Relaxed point defects in BeZn3Te4 (P-43m)

Each is one defect in a periodic cell, named by the atoms that it adds and removes. Nearby atoms may have rearranged, and its site needn't be the most stable one. Unless it was free, the lattice is the bulk crystal's, which may come from another functional.

One interstitial H atom (Be6HTe24Zn18, charge +1), loosely relaxed in r2SCAN+rVV10:
49
Lattice="-5.9722 -5.9722 5.9722 -5.9722 5.9722 5.9722 -5.9722 0 -11.9444" pbc="T T T"
Te -7.425 1.419 -7.419
Zn -8.895 -2.885 -6.117
Be -5.986 0.024 -5.975
Zn -9.001 2.975 -6
Te -10.681 -4.367 -4.784
Te -7.402 -1.43 -4.56
Te -10.519 1.416 -4.57
Te -4.54 1.421 -4.565
Zn -11.953 2.973 -3.054
Zn -8.955 0.011 -3.018
Zn -3.001 -0.043 -3.032
Zn -5.937 2.958 -2.987
Zn -11.99 -2.942 -2.906
Te -4.551 -1.434 -1.459
Te -13.363 1.426 -1.468
Te -7.407 1.429 -1.463
Te -10.498 -1.411 -1.441
Te -10.559 4.512 -1.431
Zn -8.978 -2.973 0.01
Be -11.922 0.036 -0.015
Be -5.974 0.004 -0.034
Zn -8.95 2.964 -0.012
Te -13.341 -1.467 1.378
Te -7.395 -1.426 1.399
Te -10.495 1.421 1.421
Te -4.542 1.443 1.382
Te -7.395 4.535 1.397
H -15.542 0.486 1.858
Zn -5.969 -2.996 2.932
Zn -2.989 0.018 2.916
Zn -11.92 2.984 2.938
Zn -5.976 2.969 2.946
Zn -8.931 -0.01 2.972
Zn -14.58 -0.336 3.331
Te -7.447 -4.526 4.457
Te -10.511 -1.416 4.515
Te -4.556 -1.397 4.464
Te -7.396 1.435 4.517
Te -13.316 1.482 4.584
Be -6.062 5.944 5.836
Zn -8.968 -2.981 5.927
Be -5.974 0.004 5.936
Zn -8.958 2.987 5.925
Be -11.904 0.004 5.988
Te -7.385 -1.453 7.365
Te -10.475 1.431 7.39
Te -7.405 4.549 7.358
Zn -8.941 -0.019 8.927
Te -10.517 -1.432 10.47

One interstitial H atom (Be6HTe24Zn18, charge -1), loosely relaxed in r2SCAN+rVV10:
49
Lattice="-5.9722 -5.9722 5.9722 -5.9722 5.9722 5.9722 -5.9722 0 -11.9444" pbc="T T T"
Te -7.418 -1.453 -10.419
Zn -8.942 0.033 -8.918
Te -10.463 -1.415 -7.354
Te -7.366 1.475 -7.378
Be -5.939 0.048 -5.957
Be -11.922 0.003 -5.948
Zn -8.912 3.011 -5.922
Zn -8.942 -2.981 -5.849
Te -10.5 -4.53 -4.523
Te -13.331 -1.411 -4.491
Te -7.358 -1.372 -4.515
Te -4.509 1.449 -4.518
Te -10.49 1.456 -4.514
Zn -11.828 -2.981 -2.967
Zn -5.956 -2.943 -2.955
Zn -14.892 0.039 -2.962
Zn -8.933 0.032 -2.959
Zn -2.918 0 -2.93
Zn -11.907 2.996 -2.937
Te -16.401 -1.45 -1.441
Te -10.486 -1.374 -1.38
Te -4.544 -1.398 -1.402
Te -13.353 1.469 -1.378
Te -7.378 1.473 -1.415
Te -10.474 4.581 -1.408
Zn -8.941 -2.951 0.035
Be -11.924 0.043 0.046
Be -5.96 0.028 0.01
Zn -8.934 3.022 0.022
Te -4.518 1.433 1.436
Te -7.363 4.562 1.427
Te -13.35 -1.382 1.481
Te -7.376 -1.391 1.454
Te -10.485 1.474 1.473
Zn -11.902 -2.955 2.996
Zn -5.914 -2.943 2.993
Zn -8.93 0.028 3.02
Zn -14.924 0.108 3.003
Zn -5.933 3.004 3.007
Te -7.408 -4.428 4.527
H -7.461 4.528 4.501
Te -10.49 -1.396 4.571
Te -7.37 1.434 4.575
Te -13.343 1.476 4.582
Be -6.666 5.295 5.289
Zn -8.944 -2.944 6.022
Be -11.93 0.026 5.993
Zn -8.934 3.02 5.997
Te -10.498 1.436 7.423

One interstitial H atom (Be12HTe48Zn36, atomic moments summing to 0.6 μB), relaxed in r2SCAN+rVV10:
97
Lattice="5.9722 11.9444 5.9722 5.9722 5.9722 -11.9444 -5.9722 11.9444 -5.9722" pbc="T T T"
Zn 0.009 14.938 -14.937
Te 1.43 16.438 -13.321
Zn 2.98 8.97 -11.949
Zn 2.991 14.898 -11.902
Be 0.016 17.901 -11.93
Zn 2.988 20.898 -11.938
Te 4.487 10.569 -10.518
Te 1.393 13.374 -10.502
Te -1.428 16.484 -10.515
Te 4.542 16.483 -10.5
Te 1.43 19.347 -10.513
Te 4.534 22.467 -10.512
Zn 2.988 5.983 -8.963
Zn -0.001 8.963 -8.964
Zn -2.989 11.956 -8.956
Zn 5.967 14.918 -8.951
Zn 2.991 17.926 -8.953
Zn 0.005 20.905 -8.953
Zn 5.97 20.911 -8.957
Zn 2.985 23.903 -8.955
Zn 5.891 9.026 -8.927
Zn 2.951 11.979 -8.945
Zn -0.01 14.934 -8.942
Te 4.559 7.387 -7.396
Te 1.432 10.515 -7.408
Te 7.409 10.511 -7.406
Te -1.424 13.358 -7.382
Te 4.544 13.367 -7.391
Te 1.436 16.487 -7.401
Te 7.398 16.477 -7.404
Te 4.549 19.351 -7.397
Te 1.432 22.465 -7.405
Te 7.395 22.474 -7.409
Te 4.542 25.329 -7.406
Zn -2.961 15.005 -6.058
Zn 2.984 2.993 -5.973
Zn -2.988 8.968 -5.965
Zn 2.999 8.966 -5.983
Be 0.017 11.925 -5.957
Be 5.975 11.931 -5.968
Zn 2.991 14.934 -5.967
Zn 8.959 14.931 -5.967
Be 0.004 17.903 -5.967
Be 5.974 17.91 -5.974
Zn 2.987 20.908 -5.972
Be 5.961 23.888 -5.976
Te -4.885 13.692 -4.885
Te 1.447 7.396 -4.583
Te 10.514 16.497 -4.55
Te 1.426 19.347 -4.55
Te 7.399 19.351 -4.551
Te -1.362 10.452 -4.544
Te 4.543 10.514 -4.536
Te 1.431 13.374 -4.543
Te 7.394 13.373 -4.547
Te -1.437 16.483 -4.536
Te 4.541 16.492 -4.541
Te 4.535 22.467 -4.543
H -3.679 12.601 -3.757
Zn -0.004 2.997 -2.995
Zn -2.986 5.988 -2.986
Zn 3.007 6.006 -3.025
Zn 0.054 8.915 -2.981
Zn 2.991 11.953 -2.981
Zn 0.004 14.923 -2.984
Zn 5.972 14.933 -2.987
Zn 2.989 17.929 -2.988
Zn 0.006 20.903 -2.985
Zn -2.749 11.735 -2.759
Te 1.429 4.6 -1.492
Te -1.424 7.406 -1.426
Te 4.555 7.395 -1.427
Te 1.446 10.51 -1.429
Te -1.352 13.382 -1.351
Te 4.547 13.378 -1.424
Te 1.432 16.492 -1.44
Te 7.404 16.492 -1.44
Te -1.427 19.349 -1.427
Te 4.541 19.356 -1.434
Te 1.426 22.471 -1.431
Be -0.004 5.971 -0.005
Zn 2.997 8.95 -0.003
Be 0.037 11.928 0.038
Be 5.972 11.938 0.001
Zn 2.987 14.939 -0.001
Be -0.002 17.908 -0.003
Be 5.969 17.913 -0.015
Te 1.425 7.4 1.423
Te 4.544 10.507 1.428
Te 1.431 13.385 1.431
Te 7.396 13.379 1.425
Te 4.537 16.503 1.422
Te 1.422 19.347 1.419
Zn 2.949 11.92 2.95
Zn 2.986 5.984 2.986
Te 4.466 13.382 4.464
Be 5.874 11.945 5.873
